Relaxed structures from a DFT study of Os on Al's site in Al2O3 (R-3c)

They can include metastable forms and reference structures, such as a clean host or a free molecule. Learned potentials proposed many of the starting structures, and made any amorphous part.

A periodic cell (Al75O114Os, charge -5, net moment 2 μB), relaxed in HSE06:
190
Lattice="4.7596 10.9917 -4.3321 7.1393 -9.6178 -4.3321 -11.8989 -1.374 -4.3321" pbc="T T T"
Al -0.091 0.087 -12.107
Al -0.04 -2.696 -10.671
Al -2.34 1.331 -10.556
Al 2.348 1.286 -10.531
O -0.899 4.113 -9.755
O -3.127 -5.39 -9.747
O -0.961 -4.141 -9.723
O -3.175 -2.876 -9.688
O 1.645 -2.851 -9.746
O 4.049 -1.268 -9.723
O -3.346 -0.012 -9.706
O 6.182 -0.009 -9.732
O -0.773 1.307 -9.684
O 4.042 1.276 -9.746
O -3.107 2.848 -9.742
O 1.675 2.872 -9.748
O -3.038 5.348 -9.748
O -0.749 -1.366 -9.649
O 1.548 -0.027 -9.627
O -5.242 6.785 -9.503
Al -4.774 -5.513 -8.898
Al -0.002 -5.48 -8.921
Al -2.367 -1.398 -8.89
Al 7.064 -1.401 -8.881
Al 0.001 2.73 -8.924
Al -4.759 2.76 -8.906
Al 4.755 2.757 -8.917
Al -2.333 6.847 -8.885
Al 2.389 -1.382 -8.782
Al 0.005 -0.028 -8.609
Al -4.768 -8.315 -8.55
Al 2.373 4.151 -8.45
Al -4.643 8.212 -8.48
Al -2.379 -4.133 -8.408
Al 2.36 -4.115 -8.432
Al -4.749 -0.005 -8.41
Al 4.748 0.006 -8.416
Al -2.373 4.119 -8.427
Al 9.391 -0.112 -8.319
O -6.417 8.116 -7.723
O -6.407 -8.384 -7.577
O -1.589 -8.351 -7.589
O -4.042 -6.778 -7.602
O 0.734 -6.767 -7.587
O -6.22 -5.507 -7.578
O -1.477 -5.531 -7.59
O 3.287 -5.496 -7.578
O 0.688 -4.272 -7.624
O -4.04 -4.25 -7.571
O 5.474 -4.228 -7.572
O 3.134 -2.68 -7.64
O -6.407 -2.64 -7.578
O -3.849 -1.382 -7.564
O 5.644 -1.387 -7.556
O -6.382 -0.1 -7.572
O -1.658 -0.121 -7.584
O 3.17 -0.085 -7.578
O -4.026 1.499 -7.586
O 0.722 1.549 -7.643
O 5.492 1.504 -7.582
O -6.207 2.761 -7.591
O -1.468 2.785 -7.563
O 3.324 2.787 -7.615
O 8.03 2.754 -7.57
O -4.029 4.024 -7.587
O 0.728 4.048 -7.603
O 5.493 4.017 -7.583
O -1.629 5.597 -7.581
O 3.106 5.614 -7.578
O 0.907 6.859 -7.586
O -3.717 -9.548 -7.503
O -1.682 -2.67 -7.534
O 7.82 -2.653 -7.539
O 0.923 -1.362 -7.494
O 10.331 -1.396 -7.46
O 7.769 -0.139 -7.531
O -6.422 5.571 -7.481
O -3.766 6.872 -7.514
O -1.6 8.123 -7.541
O -3.993 9.712 -7.548
O 10.062 1.381 -7.432
Al 2.393 1.405 -6.881
Al -2.384 -6.917 -6.765
Al -2.356 1.373 -6.763
Al -7.111 -6.911 -6.74
Al 2.375 -6.871 -6.739
Al -4.76 -2.752 -6.725
Al -0.004 -2.777 -6.708
Al 9.492 -2.75 -6.692
Al 4.679 -2.741 -6.728
Al -7.121 1.381 -6.75
Al 7.125 1.39 -6.718
Al -4.782 5.526 -6.731
Al 0.003 5.501 -6.733
Al 4.769 5.517 -6.743
Al -2.384 9.595 -6.717
Al 2.328 -9.629 -6.268
Al -4.744 -5.513 -6.266
Al -0.013 -5.494 -6.267
Al 4.761 -5.507 -6.269
Al -2.363 -1.372 -6.254
Al -9.488 2.767 -6.276
Al -4.75 2.763 -6.267
Al 0.034 2.763 -6.287
Al 4.771 2.784 -6.263
Al 2.356 6.915 -6.253
Al 7.208 6.874 -6.251
Al -7.164 -1.4 -6.248
Al 7.094 -1.387 -6.225
Al -2.396 6.868 -6.233
Al 2.171 -1.317 -5.922
O 1.492 -2.988 -5.604
O 1.662 0.407 -5.617
O -0.932 1.407 -5.458
O 1.701 2.786 -5.487
O 3.861 -9.757 -5.388
O 1.627 -8.137 -5.429
O -0.918 -6.864 -5.422
O 3.816 -6.868 -5.423
O 1.641 -5.657 -5.419
O -3.102 -5.603 -5.422
O 6.408 -5.595 -5.439
O -5.458 -4.026 -5.412
O -0.755 -4.041 -5.429
O 4.031 -4.03 -5.402
O -7.923 -2.768 -5.352
O -3.31 -2.744 -5.408
O 6.176 -2.748 -5.388
O -10.022 -1.496 -5.405
O -5.48 -1.486 -5.416
O -0.749 -1.497 -5.402
O 3.968 -1.48 -5.381
O -7.813 0.134 -5.418
O -3.127 0.124 -5.448
O 6.377 0.112 -5.398
O -10.322 1.434 -5.41
O -5.659 1.383 -5.419
O 3.894 1.431 -5.419
O -3.116 2.643 -5.426
O -7.832 2.654 -5.441
O 6.409 2.651 -5.411
O -5.474 4.217 -5.399
O -0.719 4.242 -5.416
O 4.051 4.284 -5.427
O -3.298 5.469 -5.425
O 1.452 5.537 -5.41
O 6.234 5.493 -5.426
O -0.763 6.733 -5.391
O 4.049 6.803 -5.435
O 1.516 8.293 -5.387
O 3.499 9.587 -5.222
Al 4.872 8.437 -5.024
Al 4.745 -8.298 -4.619
Al 2.359 -4.164 -4.585
Al -2.355 -4.103 -4.57
Al -9.458 0.021 -4.569
Al -4.748 -0.005 -4.581
Al 4.742 0.021 -4.559
Al 0.042 0.084 -4.587
Al -2.387 4.125 -4.581
Al 2.401 4.187 -4.587
O 1.302 -1.201 -4.191
Al 2.418 1.463 -4.204
Al 2.386 -6.884 -4.093
Al -4.742 -2.744 -4.083
Al 4.728 -2.749 -4.066
Al -7.115 1.381 -4.101
Al -2.383 1.378 -4.112
Al -0.018 5.497 -4.079
Al 4.781 5.586 -4.079
Al 0.052 -2.612 -3.917
O -1.502 -0.018 -3.365
O 0.8 1.365 -3.441
O 3.133 -5.403 -3.25
O 0.947 -4.174 -3.285
O -4.039 -1.254 -3.256
O -6.214 -0.011 -3.251
O 3.337 0.065 -3.266
O -4.04 1.271 -3.266
O -1.67 2.898 -3.305
O 3.148 2.906 -3.281
O 0.932 4.151 -3.256
O 3.105 5.409 -3.258
O -1.725 -2.857 -3.241
O 3.096 -2.864 -3.227
Al 2.13 -1.265 -2.581
Al 0.018 2.737 -2.488
Al -2.38 -1.305 -2.363
O 0.426 -1.872 -2.318
Os -0.339 0.588 -1.422

A periodic cell (Al75O114Os, charge -4, net moment 1 μB), relaxed in HSE06:
190
Lattice="4.7596 10.9917 -4.3321 7.1393 -9.6178 -4.3321 -11.8989 -1.374 -4.3321" pbc="T T T"
Al 0.002 0 -11.116
Al 0.008 -2.766 -10.608
Al -2.376 1.354 -10.583
Al 2.4 1.384 -10.62
O -2.917 -2.919 -9.854
O -0.642 1.328 -9.896
O -3.097 -5.413 -9.756
O -0.858 -4.175 -9.786
O 1.663 -2.863 -9.754
O -0.663 -1.26 -9.82
O 4.017 -1.252 -9.782
O -3.304 0.001 -9.764
O 1.521 -0.005 -9.779
O 4.023 1.277 -9.772
O 1.664 2.855 -9.767
O -0.929 4.124 -9.755
O 6.22 0.012 -9.735
O -3.1 2.85 -9.746
O -3.134 5.363 -9.742
Al -4.745 -5.495 -8.893
Al 0.02 -5.503 -8.909
Al 2.427 -1.392 -8.902
Al -2.294 -1.308 -8.881
Al -4.78 2.677 -8.917
Al -0.003 2.754 -8.93
Al 4.751 2.769 -8.929
Al -2.411 6.844 -8.893
Al 7.127 -1.391 -8.789
Al -2.349 -4.124 -8.476
O -4.497 -1.918 -8.516
Al 0.167 0.031 -8.504
Al -4.76 -8.247 -8.428
Al 2.378 -4.112 -8.407
Al 4.795 0.023 -8.396
Al 9.49 -0.004 -8.419
Al -2.393 4.1 -8.41
Al 2.364 4.121 -8.432
Al -4.757 8.242 -8.433
Al -4.429 -0.241 -7.872
O -1.412 0.144 -7.89
O -1.608 -2.678 -7.661
O 5.617 -1.441 -7.713
O 5.461 1.588 -7.683
O -3.811 -9.628 -7.624
O -6.417 -8.346 -7.605
O -1.649 -8.346 -7.599
O -4.031 -6.784 -7.586
O 0.731 -6.745 -7.585
O -6.221 -5.509 -7.588
O -1.45 -5.502 -7.595
O 3.302 -5.469 -7.551
O -3.998 -4.298 -7.581
O 0.728 -4.218 -7.573
O 5.501 -4.24 -7.566
O 7.898 -2.683 -7.624
O 3.127 -2.637 -7.581
O 0.971 -1.372 -7.602
O 10.474 -1.384 -7.629
O -6.35 -0.137 -7.563
O 3.131 -0.098 -7.579
O 0.803 1.525 -7.619
O 10.253 1.485 -7.61
O -4.026 1.558 -7.565
O -6.224 2.746 -7.581
O -1.442 2.757 -7.585
O 3.288 2.777 -7.588
O 8.065 2.754 -7.59
O -4.037 4.025 -7.578
O 0.72 4.016 -7.588
O 5.459 4.072 -7.623
O -6.396 5.604 -7.592
O -1.679 5.58 -7.552
O 3.099 5.604 -7.585
O -3.851 6.862 -7.583
O -6.393 8.135 -7.611
O -4.018 9.735 -7.603
O -6.517 -2.679 -7.5
O 7.876 -0.111 -7.539
O 0.903 6.833 -7.503
O -1.67 8.105 -7.549
Al -4.607 -2.655 -6.852
Al 9.513 -2.752 -6.794
Al -2.327 1.239 -6.79
Al -7.109 1.35 -6.753
Al -7.136 -6.875 -6.731
Al -2.386 -6.86 -6.745
Al 2.374 -6.847 -6.713
Al -0.048 -2.691 -6.723
Al 4.809 -2.708 -6.739
Al 2.401 1.39 -6.731
Al 7.082 1.408 -6.661
Al -4.752 5.491 -6.732
Al -0.017 5.482 -6.717
Al 4.745 5.512 -6.743
Al -2.371 9.612 -6.724
Os -2.663 -1.216 -6.434
Al -0.003 -5.467 -6.268
Al -7.138 -1.421 -6.254
Al 2.389 -1.382 -6.251
Al -9.504 2.742 -6.266
Al -0.014 2.74 -6.28
Al 4.758 2.77 -6.288
Al 7.126 6.862 -6.256
Al 2.378 -9.604 -6.242
Al -4.771 -5.458 -6.24
Al 4.765 -5.48 -6.246
Al -4.708 2.746 -6.242
Al -2.364 6.876 -6.244
Al 2.344 6.876 -6.243
Al 7.207 -1.191 -5.863
O 6.033 0.162 -5.847
O 6.372 2.725 -5.523
O 4.028 -9.723 -5.41
O 1.646 -8.099 -5.413
O 6.409 -8.128 -5.419
O -0.923 -6.859 -5.438
O 3.842 -6.845 -5.396
O -3.111 -5.65 -5.407
O 1.651 -5.592 -5.419
O 6.424 -5.604 -5.416
O -5.575 -4.087 -5.373
O -0.734 -4.017 -5.409
O 4.051 -4.007 -5.399
O -8.109 -2.764 -5.395
O 1.5 -2.772 -5.419
O 6.236 -2.729 -5.404
O -10.257 -1.481 -5.425
O -0.589 -1.51 -5.381
O 4.014 -1.498 -5.397
O -7.873 0.107 -5.428
O 1.657 0.122 -5.422
O -10.436 1.368 -5.431
O -5.7 1.38 -5.406
O -0.922 1.374 -5.432
O 3.8 1.425 -5.405
O -7.865 2.63 -5.417
O 1.63 2.645 -5.415
O -3.099 2.728 -5.375
O -5.469 4.232 -5.406
O -0.719 4.225 -5.402
O 4.019 4.246 -5.428
O -3.3 5.521 -5.396
O 1.47 5.468 -5.411
O 6.209 5.498 -5.412
O -0.725 6.733 -5.409
O 4.021 6.757 -5.423
O 6.396 8.347 -5.421
O 1.639 8.365 -5.395
O 3.832 9.624 -5.428
O -3.435 -2.982 -5.294
O -5.601 -1.521 -5.305
O -3.236 0.327 -5.237
Al 4.748 -8.238 -4.566
Al 2.391 -4.118 -4.572
Al -9.513 -0.006 -4.595
Al -0.021 -0.005 -4.6
Al 4.8 0.042 -4.591
Al 2.385 4.113 -4.578
Al -2.371 4.154 -4.559
Al 4.749 8.25 -4.59
Al -2.38 -4.15 -4.549
Al -4.809 -0.046 -4.547
Al 2.369 -6.872 -4.076
Al -4.791 -2.813 -4.113
Al 0.001 -2.729 -4.103
Al 4.753 -2.735 -4.071
Al -7.138 1.382 -4.104
Al -2.427 1.42 -4.073
Al 2.374 1.372 -4.1
Al 0.016 5.496 -4.089
Al 4.775 5.489 -4.1
O 0.722 1.268 -3.257
O 3.119 2.855 -3.251
O 3.122 5.369 -3.262
O 3.102 -5.386 -3.242
O 0.914 -4.113 -3.249
O -1.654 -2.865 -3.232
O 3.094 -2.874 -3.236
O -4.059 -1.271 -3.227
O 0.741 -1.258 -3.225
O -6.236 0.021 -3.226
O -1.46 0.011 -3.246
O 3.287 0.021 -3.246
O -4.051 1.302 -3.16
O -1.647 2.871 -3.228
O 0.932 4.107 -3.249
Al -2.401 -1.373 -2.424
Al 2.381 -1.371 -2.409
Al 0.003 2.748 -2.407
Al -0.011 -0.004 -1.946

A periodic cell (Al75O114Os, charge -3), relaxed in HSE06:
190
Lattice="4.7596 10.9917 -4.3321 7.1393 -9.6178 -4.3321 -11.8989 -1.374 -4.3321" pbc="T T T"
Al 0.006 -0.009 -11.081
Al -0.003 -2.751 -10.577
Al -2.374 1.378 -10.598
Al 2.38 1.353 -10.593
O -3.114 -5.383 -9.751
O -0.939 -4.133 -9.752
O 4.039 -1.252 -9.762
O -0.733 1.258 -9.751
O 4.038 1.28 -9.763
O 1.651 2.857 -9.758
O -3.121 -2.86 -9.728
O 1.645 -2.861 -9.74
O -0.73 -1.265 -9.738
O -3.297 0.001 -9.742
O 1.455 -0.012 -9.737
O 6.207 0.003 -9.738
O -3.108 2.858 -9.743
O -0.916 4.119 -9.742
O -3.089 5.366 -9.735
Al -4.763 -5.48 -8.904
Al -0.005 -5.511 -8.929
Al -2.373 -1.38 -8.886
Al 7.105 -1.386 -8.892
Al 0 2.741 -8.913
Al -4.756 2.763 -8.913
Al 4.757 2.756 -8.919
Al -2.368 6.869 -8.904
Al 2.404 -1.376 -8.811
Al -4.733 8.236 -8.473
Al -4.785 -8.237 -8.431
Al -2.367 -4.126 -8.41
Al 2.36 -4.109 -8.403
Al -4.746 0.006 -8.422
Al 0.02 -0.017 -8.415
Al 4.76 0.011 -8.433
Al 9.502 -0.027 -8.388
Al -2.376 4.123 -8.424
Al 2.375 4.144 -8.44
O 0.671 -4.305 -7.678
O 3.191 -2.65 -7.696
O -3.843 -9.613 -7.574
O -1.656 -8.364 -7.592
O -6.426 -8.337 -7.551
O -4.038 -6.76 -7.58
O 0.718 -6.79 -7.591
O -6.205 -5.492 -7.566
O -1.487 -5.545 -7.624
O 3.29 -5.496 -7.581
O -4.024 -4.231 -7.575
O 5.484 -4.231 -7.582
O -6.398 -2.629 -7.587
O -1.647 -2.634 -7.577
O 7.853 -2.643 -7.562
O -3.831 -1.371 -7.583
O 5.683 -1.363 -7.573
O -6.382 -0.098 -7.583
O -1.641 -0.11 -7.579
O 3.142 -0.068 -7.636
O 7.858 -0.115 -7.557
O -4.021 1.496 -7.59
O 0.727 1.52 -7.625
O 5.499 1.505 -7.589
O 10.241 1.488 -7.575
O -6.212 2.748 -7.596
O 8.059 2.75 -7.578
O -1.46 2.752 -7.582
O 3.317 2.777 -7.608
O -4.032 4.011 -7.591
O 0.726 4.024 -7.592
O 5.489 4.031 -7.583
O -6.419 5.593 -7.567
O -1.646 5.603 -7.583
O 3.112 5.611 -7.584
O -3.827 6.863 -7.572
O 0.912 6.857 -7.58
O -6.413 8.12 -7.577
O -1.636 8.121 -7.57
O -4.022 9.727 -7.56
O 0.923 -1.366 -7.532
O 10.42 -1.394 -7.525
Al 2.412 1.389 -6.825
Al 4.767 5.542 -6.755
Al -7.15 -6.86 -6.736
Al -2.388 -6.885 -6.749
Al 2.366 -6.87 -6.738
Al 0.014 -2.825 -6.664
Al 9.509 -2.755 -6.719
Al -4.754 -2.739 -6.733
Al 4.717 -2.734 -6.744
Al -7.132 1.37 -6.744
Al -2.369 1.371 -6.74
Al 7.14 1.381 -6.736
Al -4.761 5.498 -6.728
Al -0.005 5.498 -6.735
Al -2.385 9.604 -6.738
Al 2.366 -9.622 -6.263
Al -4.753 -5.499 -6.254
Al -0.013 -5.512 -6.288
Al -7.16 -1.395 -6.251
Al -9.531 2.741 -6.268
Al -4.756 2.747 -6.269
Al 0.021 2.751 -6.259
Al 4.776 2.78 -6.269
Al -2.397 6.869 -6.253
Al 2.356 6.886 -6.254
Al 7.163 6.908 -6.262
Al 4.769 -5.49 -6.249
Al -2.347 -1.374 -6.233
Al 7.131 -1.373 -6.247
Al 2.235 -1.411 -5.938
O 1.602 -3.087 -5.815
O 1.671 0.326 -5.566
O -0.779 -4.083 -5.514
O -3.137 0.122 -5.454
O 1.685 2.729 -5.458
O 3.991 -9.736 -5.384
O 1.646 -8.149 -5.415
O 6.359 -7.982 -5.378
O -0.93 -6.883 -5.433
O 3.824 -6.869 -5.418
O 1.629 -5.666 -5.409
O -3.109 -5.61 -5.415
O 6.416 -5.551 -5.417
O -5.473 -4.014 -5.413
O 4.056 -4.019 -5.4
O -8.003 -2.763 -5.394
O -3.298 -2.741 -5.408
O 6.212 -2.729 -5.404
O -10.125 -1.503 -5.353
O -5.487 -1.489 -5.421
O -0.718 -1.495 -5.383
O 4.02 -1.477 -5.409
O -7.855 0.12 -5.416
O 6.413 0.124 -5.414
O -10.433 1.377 -5.418
O -5.68 1.374 -5.427
O -0.916 1.375 -5.427
O 3.885 1.414 -5.431
O -7.869 2.63 -5.437
O -3.109 2.642 -5.421
O 6.425 2.651 -5.423
O -5.487 4.215 -5.438
O -0.728 4.232 -5.417
O 4.042 4.254 -5.422
O -3.302 5.47 -5.444
O 1.447 5.515 -5.409
O 6.224 5.508 -5.427
O -0.752 6.746 -5.402
O 4.024 6.751 -5.411
O 1.571 8.326 -5.399
O 6.439 8.308 -5.355
O 3.697 9.457 -5.309
Al 4.767 -8.249 -4.591
Al -2.314 -4.105 -4.59
Al 2.335 -4.126 -4.602
Al -9.525 -0.004 -4.573
Al -4.765 -0.007 -4.577
Al 0.102 0.006 -4.608
Al 4.766 0.016 -4.569
Al -2.385 4.131 -4.567
Al 2.385 4.159 -4.578
Al 4.775 8.238 -4.556
O 1.49 -1.468 -4.229
Al 2.421 1.439 -4.164
Al 2.381 -6.872 -4.099
Al -4.751 -2.76 -4.086
Al 4.752 -2.754 -4.079
Al -7.146 1.359 -4.101
Al -2.409 1.393 -4.108
Al -0.009 5.489 -4.078
Al 4.762 5.499 -4.103
Al 0.026 -2.353 -3.611
O -6.229 -0.011 -3.256
O -1.703 0.002 -3.289
O 3.344 0.069 -3.261
O -4.071 1.273 -3.265
O 0.793 1.35 -3.349
O -1.659 2.872 -3.259
O 3.131 2.889 -3.267
O 3.105 5.392 -3.255
O 3.091 -5.392 -3.249
O 0.904 -4.037 -3.243
O -1.71 -2.872 -3.222
O 3.168 -2.901 -3.197
O -4.072 -1.271 -3.237
O 0.921 4.125 -3.242
Al 2.235 -1.286 -2.566
Al -2.417 -1.363 -2.362
Al -0.005 2.7 -2.393
Os 0.007 -0.219 -2.145

A periodic cell (Al75O114Os, charge -2, net moment 1 μB), relaxed in HSE06:
190
Lattice="4.7596 10.9917 -4.3321 7.1393 -9.6178 -4.3321 -11.8989 -1.374 -4.3321" pbc="T T T"
Al 0.01 -0.001 -11.067
Al 0.001 -2.749 -10.58
Al -2.377 1.373 -10.577
Al 2.385 1.379 -10.591
O -0.922 4.107 -9.751
O -3.133 -5.368 -9.749
O -0.927 -4.12 -9.74
O -3.109 -2.854 -9.74
O 1.652 -2.844 -9.747
O -0.719 -1.264 -9.747
O 4.024 -1.277 -9.74
O -3.303 0.005 -9.734
O 1.459 0.001 -9.744
O 6.185 0 -9.674
O -0.719 1.268 -9.75
O 3.995 1.25 -9.7
O -3.11 2.864 -9.744
O 1.651 2.859 -9.749
O -3.103 5.387 -9.748
Al -4.771 -5.494 -8.902
Al -0.01 -5.52 -8.919
Al -2.376 -1.365 -8.894
Al 2.383 -1.374 -8.901
Al 7.16 -1.366 -8.904
Al 0.004 2.746 -8.903
Al 4.77 2.735 -8.91
Al -4.775 2.755 -8.906
Al -2.343 6.889 -8.918
Al -4.762 -8.246 -8.428
Al -2.383 -4.121 -8.422
Al 2.373 -4.123 -8.427
Al -4.767 0.001 -8.377
Al 0.011 0 -8.431
Al 4.768 0 -8.403
Al 9.52 -0.002 -8.379
Al -2.38 4.127 -8.425
Al 2.389 4.12 -8.429
Al -4.75 8.245 -8.426
O -6.238 2.792 -7.662
O -3.841 -9.615 -7.58
O -6.406 -8.359 -7.573
O -1.656 -8.356 -7.586
O -4.032 -6.763 -7.583
O 0.721 -6.749 -7.573
O -6.224 -5.513 -7.597
O -1.465 -5.486 -7.569
O 3.297 -5.484 -7.571
O -4.035 -4.243 -7.587
O 0.725 -4.23 -7.579
O 5.485 -4.233 -7.583
O -6.436 -2.659 -7.639
O -1.647 -2.64 -7.578
O 3.104 -2.639 -7.584
O 7.853 -2.644 -7.556
O -3.832 -1.386 -7.579
O 0.927 -1.376 -7.58
O 5.676 -1.381 -7.561
O -6.436 -0.096 -7.589
O -1.622 -0.112 -7.628
O 3.107 -0.118 -7.573
O -4.034 1.503 -7.583
O 0.742 1.488 -7.59
O 5.484 1.489 -7.556
O 10.259 1.486 -7.553
O 3.303 2.749 -7.577
O 8.066 2.75 -7.555
O -1.451 2.752 -7.587
O -4.029 4.024 -7.584
O 0.734 4.008 -7.583
O 5.491 4.01 -7.578
O -6.407 5.618 -7.584
O -1.648 5.603 -7.577
O 3.118 5.598 -7.58
O -3.834 6.869 -7.583
O 0.939 6.851 -7.584
O -6.399 8.136 -7.579
O -1.658 8.13 -7.579
O -4.049 9.721 -7.567
O 10.467 -1.364 -7.543
O 7.866 -0.112 -7.546
Al -7.159 1.441 -6.757
Al -2.358 1.364 -6.75
Al 0.01 5.508 -6.752
Al -7.14 -6.872 -6.737
Al -2.371 -6.877 -6.748
Al 2.37 -6.863 -6.714
Al -4.797 -2.777 -6.736
Al 0 -2.752 -6.734
Al 4.754 -2.751 -6.741
Al 9.515 -2.74 -6.735
Al 2.382 1.375 -6.739
Al 7.138 1.377 -6.71
Al -4.756 5.507 -6.738
Al 4.767 5.498 -6.747
Al -2.403 9.595 -6.702
Al 2.41 -9.67 -6.29
Al -4.752 -5.513 -6.254
Al -0.007 -5.498 -6.264
Al 4.754 -5.503 -6.261
Al -2.384 -1.394 -6.251
Al 2.374 -1.375 -6.258
Al -7.161 -1.349 -6.268
Al -9.562 2.764 -6.259
Al -4.756 2.77 -6.259
Al 0.01 2.762 -6.256
Al 4.759 2.75 -6.257
Al -2.37 6.867 -6.266
Al 7.147 6.874 -6.26
Al 7.132 -1.376 -6.249
Al 2.379 6.867 -6.243
O -5.583 -1.661 -5.529
O -2.908 0.132 -5.503
O -5.876 1.651 -5.51
O 1.664 -8.139 -5.389
O 6.406 -8.131 -5.411
O -0.917 -6.879 -5.414
O 3.845 -6.843 -5.371
O -3.098 -5.623 -5.417
O 1.644 -5.607 -5.41
O 6.405 -5.607 -5.417
O -5.486 -4.079 -5.433
O -0.731 -4.016 -5.408
O 4.024 -4.012 -5.419
O -8.083 -2.753 -5.425
O -3.292 -2.762 -5.405
O 1.464 -2.755 -5.417
O 6.207 -2.757 -5.419
O -10.246 -1.478 -5.412
O -0.708 -1.501 -5.418
O 4.016 -1.489 -5.427
O -7.891 0.124 -5.423
O 1.65 0.113 -5.416
O 6.409 0.113 -5.405
O -10.463 1.373 -5.419
O -0.866 1.408 -5.414
O 3.833 1.372 -5.416
O -3.105 2.647 -5.419
O 1.66 2.642 -5.419
O 6.408 2.637 -5.413
O -7.982 2.695 -5.416
O -0.727 4.245 -5.418
O 4.023 4.241 -5.432
O -5.489 4.282 -5.424
O -3.295 5.5 -5.413
O 1.455 5.486 -5.415
O 6.225 5.508 -5.439
O -0.719 6.766 -5.413
O 4.047 6.759 -5.413
O 6.409 8.354 -5.417
O 3.874 9.625 -5.394
O 4.061 -9.737 -5.345
O 1.742 8.279 -5.257
Al 4.757 -8.244 -4.561
Al -2.395 -4.125 -4.555
Al 2.376 -4.129 -4.572
Al -9.512 0.015 -4.566
Al -0.011 0.007 -4.579
Al 4.759 -0.009 -4.572
Al -2.379 4.111 -4.57
Al 2.382 4.127 -4.575
Al 4.771 8.247 -4.559
Os -4.741 -0.051 -4.507
Al 2.383 -6.882 -4.084
Al 4.75 -2.759 -4.104
Al 0.003 -2.75 -4.093
Al -4.726 -2.603 -4.064
Al -7.079 1.341 -4.12
Al -2.422 1.336 -4.109
Al 2.378 1.378 -4.096
Al -0.006 5.502 -4.096
Al 4.748 5.519 -4.112
O 0.928 -4.122 -3.256
O 3.104 -2.865 -3.252
O 3.29 0.001 -3.255
O -1.65 2.861 -3.255
O 3.091 2.874 -3.264
O 3.09 5.405 -3.27
O 3.108 -5.384 -3.246
O -1.616 -2.876 -3.219
O 0.738 -1.263 -3.25
O -1.442 -0.011 -3.238
O 0.735 1.265 -3.243
O 0.91 4.125 -3.249
O -6.346 0.003 -3.118
O -3.941 1.342 -3.115
O -3.969 -1.552 -2.823
Al 2.381 -1.376 -2.404
Al -0.016 2.746 -2.413
Al -2.305 -1.396 -2.331
Al 0.015 0.012 -1.927
